Relaxed structures: I-42d AgGaS2(101) on F-43m ZnS(110)

3 cells of AgGaS2(101) on 5 of ZnS(110), with [1-1-1] along [1-1-2]; the film is strained by +4.3% and −3.7% in the plane and −0.8% along its normal. The learned potential PET-MAD placed the film on the substrate, for up to three pairs of terminations. DFT then relaxed up to 6 Å on each side of the interface, with the rest of the substrate held and the rest of the film rigid, and the same atoms of each slab alone.

The interface (30 Ag, 30 Ga, 110 S and 50 Zn atoms), relaxed in r2SCAN+rVV10:
220
Lattice="3.7975 5.3705 0 -11.3925 10.7409 0 0 0 56" pbc="T T F"
S -3.799 4.121 6.819
S -0.002 4.121 6.819
S -7.597 9.491 6.819
S -3.799 9.491 6.819
S -7.597 14.861 6.819
Zn -1.902 3.067 7.384
Zn 1.896 3.067 7.384
Zn -5.699 8.438 7.384
Zn -1.902 8.438 7.384
Zn -5.699 13.809 7.384
Zn -3.796 5.366 8.759
Zn 0.002 5.366 8.759
Zn -7.593 10.737 8.759
Zn -3.796 10.737 8.759
Zn -7.593 16.107 8.759
S -5.695 6.714 8.861
S -1.898 6.714 8.861
S 1.9 6.714 8.861
S -9.493 12.084 8.861
S -5.695 12.084 8.861
S -3.796 4.047 10.718
S 0.001 4.047 10.718
S -7.594 9.418 10.718
S -3.796 9.418 10.718
S -7.594 14.788 10.718
Zn -1.898 2.696 10.767
Zn 1.9 2.696 10.767
Zn -5.695 8.066 10.767
Zn -1.898 8.066 10.767
Zn -5.695 13.437 10.767
Zn 0 0 12.638
Zn -3.797 5.37 12.638
Zn 0 5.37 12.638
S -5.696 6.713 12.638
S -1.899 6.713 12.638
S 1.899 6.713 12.638
Zn -7.595 10.741 12.638
Zn -3.797 10.741 12.638
S -9.494 12.084 12.638
S -5.696 12.084 12.638
Zn -1.899 2.685 14.537
Zn 1.899 2.685 14.537
S -3.797 4.028 14.537
S 0 4.028 14.537
Zn -5.696 8.056 14.537
Zn -1.899 8.056 14.537
S -7.595 9.398 14.537
S -3.797 9.398 14.537
Zn -5.696 13.426 14.537
S -7.595 14.769 14.537
Zn 0 0 16.435
Zn -3.797 5.37 16.435
Zn 0 5.37 16.435
S -5.696 6.713 16.435
S -1.899 6.713 16.435
S 1.899 6.713 16.435
Zn -7.595 10.741 16.435
Zn -3.797 10.741 16.435
S -9.494 12.084 16.435
S -5.696 12.084 16.435
Zn -1.899 2.685 18.334
Zn 1.899 2.685 18.334
S -3.797 4.028 18.334
S 0 4.028 18.334
Zn -5.696 8.056 18.334
Zn -1.899 8.056 18.334
S -7.595 9.398 18.334
S -3.797 9.398 18.334
Zn -5.696 13.426 18.334
S -7.595 14.769 18.334
Zn -3.793 5.4 20.248
Zn 0.019 5.39 20.186
S -1.869 6.732 20.229
S 1.895 6.726 20.238
Zn -7.611 10.707 20.231
Zn -3.811 10.762 20.211
S -9.492 12.066 20.226
S -5.733 12.054 20.196
S -5.699 6.727 20.26
Zn -7.601 16.088 20.28
S -0.02 3.938 21.971
Zn -5.729 8.121 22.143
Zn -1.8 8.14 22.074
S -7.704 9.294 22.058
S -3.755 9.354 22.056
Zn -9.46 13.467 22.07
Zn -1.975 2.673 22.174
Zn -5.747 13.222 22.221
S -7.561 14.782 22.235
S -3.782 4.214 22.271
Zn 0.162 5.237 23.825
S -1.658 6.706 23.936
Zn -3.753 10.69 23.941
Zn -0.165 0.176 24.03
Zn -7.673 10.616 23.971
S -5.749 11.78 23.978
S -9.486 12.136 24.015
S 1.75 6.799 24.064
Zn -3.762 5.672 24.186
S -5.799 6.922 24.2
S -8.672 9.037 25.437
S -0.135 3.616 25.492
S -3.142 8.991 25.562
Ga -1.117 8.012 25.804
Ga 1.888 2.69 25.923
Ga -6.68 8.121 26.097
S 3.2 4.58 26.24
S -3.559 4.54 26.251
S -5.961 10.127 26.838
Ga -1.374 4.496 27.131
Ga -9.864 9.902 27.143
Ga -3.836 10.001 27.424
S -0.605 6.623 27.539
S -9.456 12.077 27.731
S -6.689 6.652 27.817
Ag 1.92 6.064 27.968
Ag -4.265 6.081 28.246
Ag -7.072 11.703 28.442
S -1.234 3.122 28.938
S -6.093 13.954 28.996
S -3.551 8.499 29.089
Ag -1.192 7.847 29.732
Ag -7.596 7.92 29.827
Ag 1.116 2.611 29.861
S 2.256 4.797 30.336
S -4.069 4.733 30.401
S -6.606 10.129 30.427
Ga -1.938 4.128 30.884
Ga -4.47 9.498 30.884
Ga -7.001 14.868 30.884
S -0.957 6.093 31.504
S -9.818 11.463 31.504
S -3.489 11.463 31.504
Ga -5.121 5.824 32.115
Ga 1.208 5.824 32.115
Ga -7.653 11.194 32.115
S -1.763 2.55 32.533
S -4.295 7.921 32.533
S -6.827 13.291 32.533
Ag 0.593 2.135 33.413
Ag -1.939 7.506 33.413
Ag -4.471 12.877 33.413
S 1.359 4.503 33.969
S -7.502 9.873 33.969
S -1.173 9.873 33.969
Ag -2.653 3.699 34.635
Ag -5.185 9.07 34.635
Ag -7.716 14.44 34.635
S -1.699 5.957 35.4
S -10.56 11.328 35.4
S -4.231 11.327 35.4
Ga 0.454 5.396 35.858
Ga -8.407 10.766 35.858
Ga -2.078 10.766 35.858
S -4.895 7.361 36.479
S 1.434 7.361 36.479
S -7.426 12.732 36.479
Ga -0.198 1.721 37.089
Ga -2.73 7.092 37.089
Ga -5.261 12.463 37.089
S 0.628 3.818 37.508
S -8.233 9.189 37.508
S -1.903 9.189 37.508
Ag -3.345 3.404 38.388
Ag -5.877 8.774 38.388
Ag -8.408 14.145 38.388
S -0.047 0.4 38.943
S -2.579 5.771 38.943
S -5.11 11.141 38.943
Ag -0.261 4.968 39.609
Ag -9.122 10.338 39.609
Ag -2.793 10.338 39.609
S -5.637 7.225 40.374
S 0.692 7.225 40.374
S -8.168 12.596 40.374
Ga -0.952 1.294 40.832
Ga -3.484 6.664 40.832
Ga -6.016 12.035 40.832
S 0.029 3.259 41.453
S -8.832 8.629 41.453
S -2.503 8.629 41.453
Ga -6.667 8.36 42.063
Ga -0.338 8.36 42.063
Ga -9.199 13.731 42.063
S -3.309 5.087 42.482
S 3.02 5.087 42.482
S -5.841 10.457 42.482
Ag -0.953 4.672 43.362
Ag -9.814 10.043 43.362
Ag -3.485 10.043 43.362
S -6.516 7.039 43.917
S -0.187 7.039 43.917
S -9.048 12.41 43.917
Ag -4.203 6.151 44.622
Ag 2.126 6.151 44.622
Ag -6.735 11.521 44.622
S -0.764 3.09 45.339
S -3.296 8.46 45.339
S -5.827 13.831 45.339
Ga 1.394 2.55 45.779
Ga -7.467 7.92 45.779
Ga -1.137 7.92 45.779
S -3.924 4.481 46.5
S 2.405 4.481 46.5
S -6.456 9.852 46.5
Ga -1.756 4.132 47.148
Ga -4.287 9.502 47.148
Ga -6.819 14.873 47.148
S -0.792 6.253 47.345
S -9.653 11.624 47.345
S -3.324 11.624 47.345
Ag -4.691 6.412 47.956
Ag 1.638 6.412 47.956
Ag -7.223 11.782 47.956
Ag 0.29 2.141 48.711
Ag -2.242 7.512 48.711
Ag -4.773 12.882 48.711
S -1.741 3.209 49.181
S -4.273 8.58 49.181
S -6.804 13.95 49.181

The strained slab of I-42d AgGaS2(101) alone (30 Ag, 30 Ga and 60 S atoms), relaxed in r2SCAN+rVV10:
120
Lattice="3.7975 5.3705 0 -11.3925 10.7409 0 0 0 38.4" pbc="T T F"
S -0.225 3.243 7.364
S -9.086 8.612 7.365
S -2.756 8.614 7.366
S -3.376 4.883 8.247
S 2.953 4.882 8.248
S -5.908 10.252 8.248
Ga 1.699 3.054 8.369
Ga -7.161 8.424 8.37
Ga -0.832 8.425 8.368
Ga -1.26 4.498 8.907
Ga -10.12 9.868 8.909
Ga -3.792 9.868 8.909
S -6.54 6.544 9.392
S -0.211 6.544 9.388
S -9.072 11.915 9.39
Ag -4.126 6.223 10.317
Ag 2.204 6.223 10.318
Ag -6.659 11.592 10.317
S -1.04 3.263 10.849
S -3.572 8.633 10.85
S -6.103 14.003 10.851
Ag 1.271 2.349 11.403
Ag -7.587 7.722 11.404
Ag -1.26 7.719 11.401
S -4.108 4.64 12.289
S 2.221 4.64 12.289
S -6.639 10.012 12.289
Ga -1.938 4.128 12.739
Ga -4.47 9.498 12.739
Ga -7.001 14.868 12.739
S -0.957 6.093 13.359
S -9.818 11.463 13.359
S -3.489 11.463 13.359
Ga -5.121 5.824 13.97
Ga 1.208 5.824 13.97
Ga -7.653 11.194 13.97
S -1.763 2.55 14.388
S -4.295 7.921 14.388
S -6.827 13.291 14.388
Ag 0.593 2.135 15.268
Ag -1.939 7.506 15.268
Ag -4.471 12.877 15.268
S 1.359 4.503 15.823
S -7.502 9.873 15.823
S -1.173 9.873 15.823
Ag -2.653 3.699 16.49
Ag -5.185 9.07 16.49
Ag -7.716 14.44 16.49
S -1.699 5.957 17.255
S -10.56 11.328 17.255
S -4.231 11.327 17.255
Ga 0.454 5.396 17.713
Ga -8.407 10.766 17.713
Ga -2.078 10.766 17.713
S -4.895 7.361 18.333
S 1.434 7.361 18.333
S -7.426 12.732 18.333
Ga -0.198 1.721 18.944
Ga -2.73 7.092 18.944
Ga -5.261 12.463 18.944
S 0.628 3.818 19.362
S -8.233 9.189 19.362
S -1.903 9.189 19.362
Ag -3.345 3.404 20.242
Ag -5.877 8.774 20.242
Ag -8.408 14.145 20.242
S -0.047 0.4 20.797
S -2.579 5.771 20.797
S -5.11 11.141 20.797
Ag -0.261 4.968 21.464
Ag -9.122 10.338 21.464
Ag -2.793 10.338 21.464
S -5.637 7.225 22.229
S 0.692 7.225 22.229
S -8.168 12.596 22.229
Ga -0.952 1.294 22.687
Ga -3.484 6.664 22.687
Ga -6.016 12.035 22.687
S 0.029 3.259 23.308
S -8.832 8.629 23.308
S -2.503 8.629 23.308
Ga -6.667 8.36 23.918
Ga -0.338 8.36 23.918
Ga -9.199 13.731 23.918
S -3.309 5.087 24.337
S 3.02 5.087 24.337
S -5.841 10.457 24.337
Ag -0.953 4.672 25.216
Ag -9.814 10.043 25.216
Ag -3.485 10.043 25.216
S -6.516 7.039 25.772
S -0.187 7.039 25.772
S -9.048 12.41 25.772
Ag -4.203 6.151 26.477
Ag 2.126 6.151 26.477
Ag -6.735 11.521 26.477
S -0.764 3.09 27.194
S -3.296 8.46 27.194
S -5.827 13.831 27.194
Ga 1.394 2.55 27.634
Ga -7.467 7.92 27.634
Ga -1.137 7.92 27.634
S -3.924 4.481 28.355
S 2.405 4.481 28.355
S -6.456 9.852 28.355
Ga -1.756 4.132 29.003
Ga -4.287 9.502 29.003
Ga -6.819 14.873 29.003
S -0.792 6.253 29.2
S -9.653 11.624 29.2
S -3.324 11.624 29.2
Ag -4.691 6.412 29.811
Ag 1.638 6.412 29.811
Ag -7.223 11.782 29.811
Ag 0.29 2.141 30.566
Ag -2.242 7.512 30.566
Ag -4.773 12.882 30.566
S -1.741 3.209 31.036
S -4.273 8.58 31.036
S -6.804 13.95 31.036

The interface (30 Ag, 30 Ga, 110 S and 50 Zn atoms), relaxed in r2SCAN+rVV10:
220
Lattice="3.7975 5.3705 0 -11.3925 10.7409 0 0 0 56" pbc="T T F"
S -3.799 4.121 6.691
S -0.002 4.121 6.691
S -7.597 9.491 6.691
S -3.799 9.491 6.691
S -7.597 14.861 6.691
Zn -1.902 3.067 7.256
Zn 1.896 3.067 7.256
Zn -5.699 8.438 7.256
Zn -1.902 8.438 7.256
Zn -5.699 13.809 7.256
Zn -3.796 5.366 8.631
Zn 0.002 5.366 8.631
Zn -7.593 10.737 8.631
Zn -3.796 10.737 8.631
Zn -7.593 16.107 8.631
S -5.695 6.714 8.733
S -1.898 6.714 8.733
S 1.9 6.714 8.733
S -9.493 12.084 8.733
S -5.695 12.084 8.733
Zn -1.898 2.696 10.639
Zn 1.9 2.696 10.639
S -3.796 4.047 10.59
S 0.001 4.047 10.59
Zn -5.695 8.066 10.639
Zn -1.898 8.066 10.639
S -7.594 9.418 10.59
S -3.796 9.418 10.59
Zn -5.695 13.437 10.639
S -7.594 14.788 10.59
Zn 0 0 12.51
Zn -3.797 5.37 12.51
Zn 0 5.37 12.51
S -5.696 6.713 12.51
S -1.899 6.713 12.51
S 1.899 6.713 12.51
Zn -7.595 10.741 12.51
Zn -3.797 10.741 12.51
S -9.494 12.084 12.51
S -5.696 12.084 12.51
Zn -1.899 2.685 14.408
Zn 1.899 2.685 14.408
S -3.797 4.028 14.408
S 0 4.028 14.408
Zn -5.696 8.056 14.408
Zn -1.899 8.056 14.408
S -7.595 9.398 14.408
S -3.797 9.398 14.408
Zn -5.696 13.426 14.408
S -7.595 14.769 14.408
Zn 0 0 16.307
Zn -3.797 5.37 16.307
Zn 0 5.37 16.307
S -5.696 6.713 16.307
S -1.899 6.713 16.307
S 1.899 6.713 16.307
Zn -7.595 10.741 16.307
Zn -3.797 10.741 16.307
S -9.494 12.084 16.307
S -5.696 12.084 16.307
Zn -1.899 2.685 18.206
Zn 1.899 2.685 18.206
S -3.797 4.028 18.206
S 0 4.028 18.206
Zn -5.696 8.056 18.206
Zn -1.899 8.056 18.206
S -7.595 9.398 18.206
S -3.797 9.398 18.206
Zn -5.696 13.426 18.206
S -7.595 14.769 18.206
Zn -3.81 5.398 20.063
Zn 0.01 5.367 20.099
S -1.89 6.701 20.074
S 1.908 6.711 20.101
S -5.692 6.758 20.139
Zn -11.371 10.739 20.092
Zn -7.617 10.708 20.129
Zn -3.784 10.757 20.102
S -5.716 12.049 20.079
S -9.485 12.099 20.118
Zn -1.899 2.7 21.998
Zn 1.925 2.73 22.009
S -3.816 4.034 21.965
S 0.002 4.017 21.98
Zn -1.895 8.033 21.969
Zn -5.697 8.178 22.019
S -7.681 9.356 22.032
S -3.733 9.422 22.01
S -7.53 14.754 22.01
Zn -5.686 13.274 22.056
Zn -3.83 5.736 23.443
Zn 0.028 0.387 23.46
S -1.848 6.709 23.838
S -5.731 11.778 23.801
Zn -0.014 5.337 23.883
S 1.829 6.739 23.867
Zn -7.783 10.705 23.942
Zn -3.641 10.77 23.919
S -5.673 6.946 23.983
S -9.471 12.273 23.976
S -2.738 9.617 25.834
S 0.118 4.159 25.868
S -8.376 9.546 25.921
Ag -0.595 1.823 25.965
Ag -3.301 7.256 25.963
Ag -5.354 12.654 26.099
Ag -6.13 8.203 26.203
Ag -9.102 13.62 26.309
Ag -0.635 8.619 26.829
S 3.471 5.232 27.38
S -3.008 5.336 27.437
S -5.554 10.699 27.542
Ga -0.776 4.888 27.776
Ga -9.458 10.3 27.769
Ga -3.359 10.334 27.887
S -6.104 6.937 28.422
S 0.247 6.857 28.37
S -8.633 12.341 28.419
Ga 2.45 6.562 28.981
Ga -3.951 6.644 29.074
Ga -6.474 12.065 29.094
S -0.578 3.317 29.443
S -3.032 8.712 29.494
S -5.566 14.13 29.489
Ag -0.629 8.302 30.319
Ag 1.794 2.977 30.362
Ag -7.003 8.331 30.363
S -3.749 5.325 30.911
S 2.58 5.325 30.911
S -6.281 10.695 30.911
Ag -1.432 4.522 31.578
Ag -10.293 9.892 31.578
Ag -3.964 9.892 31.578
S -6.807 6.78 32.343
S -0.478 6.78 32.343
S -9.339 12.15 32.343
Ga -4.654 6.218 32.801
Ga 1.675 6.218 32.801
Ga -7.186 11.589 32.801
S -1.142 2.813 33.421
S -3.674 8.184 33.421
S -6.205 13.554 33.421
Ga 1.023 2.544 34.032
Ga -7.838 7.915 34.032
Ga -1.509 7.915 34.032
S -4.48 4.641 34.45
S 1.849 4.641 34.45
S -7.012 10.011 34.45
Ag -2.124 4.226 35.33
Ag -4.655 9.597 35.33
Ag -7.187 14.967 35.33
S -1.358 6.593 35.885
S -10.218 11.964 35.885
S -3.889 11.964 35.885
Ag -5.369 5.79 36.552
Ag 0.96 5.79 36.552
Ag -7.901 11.161 36.552
S -1.884 2.678 37.317
S -4.416 8.048 37.317
S -6.947 13.418 37.317
Ga 0.269 2.116 37.775
Ga -2.263 7.487 37.775
Ga -4.795 12.857 37.775
S 1.25 4.081 38.395
S -7.611 9.452 38.395
S -1.282 9.452 38.395
Ga -2.914 3.812 39.006
Ga -5.446 9.183 39.006
Ga -7.978 14.553 39.006
S -2.088 5.909 39.425
S -10.949 11.28 39.425
S -4.62 11.28 39.425
Ag 0.268 5.495 40.304
Ag -8.593 10.865 40.304
Ag -2.264 10.865 40.304
S -5.295 7.862 40.86
S 1.034 7.862 40.86
S -7.827 13.232 40.86
Ag -0.446 1.688 41.526
Ag -2.978 7.058 41.526
Ag -5.51 12.429 41.526
S 0.508 3.946 42.291
S -8.353 9.316 42.291
S -2.024 9.316 42.291
Ga -6.2 8.755 42.749
Ga 0.129 8.755 42.749
Ga -8.732 14.126 42.749
S -2.688 5.35 43.37
S 3.641 5.35 43.37
S -5.22 10.72 43.37
Ga -0.523 5.081 43.98
Ga -9.384 10.451 43.98
Ga -3.055 10.451 43.98
S -6.026 7.178 44.399
S 0.303 7.178 44.399
S -8.557 12.548 44.399
Ag -1.123 1.415 45.332
Ag -3.654 6.785 45.332
Ag -6.186 12.156 45.332
S -0.335 3.79 45.834
S -9.195 9.161 45.834
S -2.866 9.161 45.834
Ag 1.915 2.807 46.568
Ag -6.945 8.178 46.568
Ag -0.616 8.178 46.568
S -3.391 5.105 47.246
S 2.938 5.105 47.246
S -5.923 10.476 47.246
Ga -1.171 4.688 47.783
Ga -10.032 10.058 47.783
Ga -3.703 10.058 47.783
Ga -4.437 6.752 48.323
Ga 1.892 6.752 48.323
Ga -6.969 12.122 48.323
S -6.636 6.638 48.549
S -0.307 6.638 48.549
S -9.168 12.009 48.549
S -0.919 3.059 49.309
S -3.45 8.429 49.309
S -5.982 13.8 49.309

The strained slab of I-42d AgGaS2(101) alone (30 Ag, 30 Ga and 60 S atoms), relaxed in r2SCAN+rVV10:
120
Lattice="3.7975 5.3705 0 -11.3925 10.7409 0 0 0 38.4" pbc="T T F"
S 0.091 4.294 7.393
S -8.77 9.665 7.393
S -2.44 9.665 7.393
Ag -0.326 2.015 7.803
Ag -2.857 7.386 7.803
Ag -5.389 12.756 7.803
Ag 2.032 3.317 8.687
Ag -6.828 8.688 8.688
Ag -0.499 8.688 8.688
S -2.927 5.409 9.105
S 3.402 5.408 9.104
S -5.459 10.779 9.105
Ga -0.697 4.871 9.393
Ga -9.558 10.241 9.393
Ga -3.229 10.241 9.394
S -6.093 6.85 10.145
S 0.237 6.85 10.144
S -8.624 12.22 10.144
Ga -3.916 6.65 10.766
Ga 2.413 6.65 10.765
Ga -6.448 12.02 10.766
S -0.577 3.377 11.166
S -3.109 8.747 11.166
S -5.641 14.118 11.166
Ag 1.809 2.963 12.036
Ag -7.053 8.334 12.037
Ag -0.723 8.334 12.036
S -3.749 5.325 12.613
S 2.58 5.325 12.613
S -6.281 10.695 12.613
Ag -1.432 4.522 13.28
Ag -10.293 9.892 13.28
Ag -3.964 9.892 13.28
S -6.807 6.78 14.045
S -0.478 6.78 14.045
S -9.339 12.15 14.045
Ga -4.654 6.218 14.503
Ga 1.675 6.218 14.503
Ga -7.186 11.589 14.503
S -1.142 2.813 15.123
S -3.674 8.184 15.123
S -6.205 13.554 15.123
Ga 1.023 2.544 15.734
Ga -7.838 7.915 15.734
Ga -1.509 7.915 15.734
S -4.48 4.641 16.152
S 1.849 4.641 16.152
S -7.012 10.011 16.152
Ag -2.124 4.226 17.032
Ag -4.655 9.597 17.032
Ag -7.187 14.967 17.032
S -1.358 6.593 17.587
S -10.218 11.964 17.587
S -3.889 11.964 17.587
Ag -5.369 5.79 18.254
Ag 0.96 5.79 18.254
Ag -7.901 11.161 18.254
S -1.884 2.678 19.019
S -4.416 8.048 19.019
S -6.947 13.418 19.019
Ga 0.269 2.116 19.477
Ga -2.263 7.487 19.477
Ga -4.795 12.857 19.477
S 1.25 4.081 20.097
S -7.611 9.452 20.097
S -1.282 9.452 20.097
Ga -2.914 3.812 20.708
Ga -5.446 9.183 20.708
Ga -7.978 14.553 20.708
S -2.088 5.909 21.127
S -10.949 11.28 21.127
S -4.62 11.28 21.127
Ag 0.268 5.495 22.006
Ag -8.593 10.865 22.006
Ag -2.264 10.865 22.006
S -5.295 7.862 22.562
S 1.034 7.862 22.562
S -7.827 13.232 22.562
Ag -0.446 1.688 23.228
Ag -2.978 7.058 23.228
Ag -5.51 12.429 23.228
S 0.508 3.946 23.993
S -8.353 9.316 23.993
S -2.024 9.316 23.993
Ga -6.2 8.755 24.451
Ga 0.129 8.755 24.451
Ga -8.732 14.126 24.451
S -2.688 5.35 25.072
S 3.641 5.35 25.072
S -5.22 10.72 25.072
Ga -0.523 5.081 25.682
Ga -9.384 10.451 25.682
Ga -3.055 10.451 25.682
S -6.026 7.178 26.101
S 0.303 7.178 26.101
S -8.557 12.548 26.101
Ag -1.123 1.415 27.034
Ag -3.654 6.785 27.034
Ag -6.186 12.156 27.034
S -0.335 3.79 27.536
S -9.195 9.161 27.536
S -2.866 9.161 27.536
Ag 1.915 2.807 28.27
Ag -6.945 8.178 28.27
Ag -0.616 8.178 28.27
S -3.391 5.105 28.948
S 2.938 5.105 28.948
S -5.923 10.476 28.948
Ga -1.171 4.688 29.485
Ga -10.032 10.058 29.485
Ga -3.703 10.058 29.485
Ga -4.437 6.752 30.026
Ga 1.892 6.752 30.026
Ga -6.969 12.122 30.026
S -6.636 6.638 30.252
S -0.307 6.638 30.252
S -9.168 12.009 30.252
S -0.919 3.059 31.011
S -3.45 8.429 31.011
S -5.982 13.8 31.011
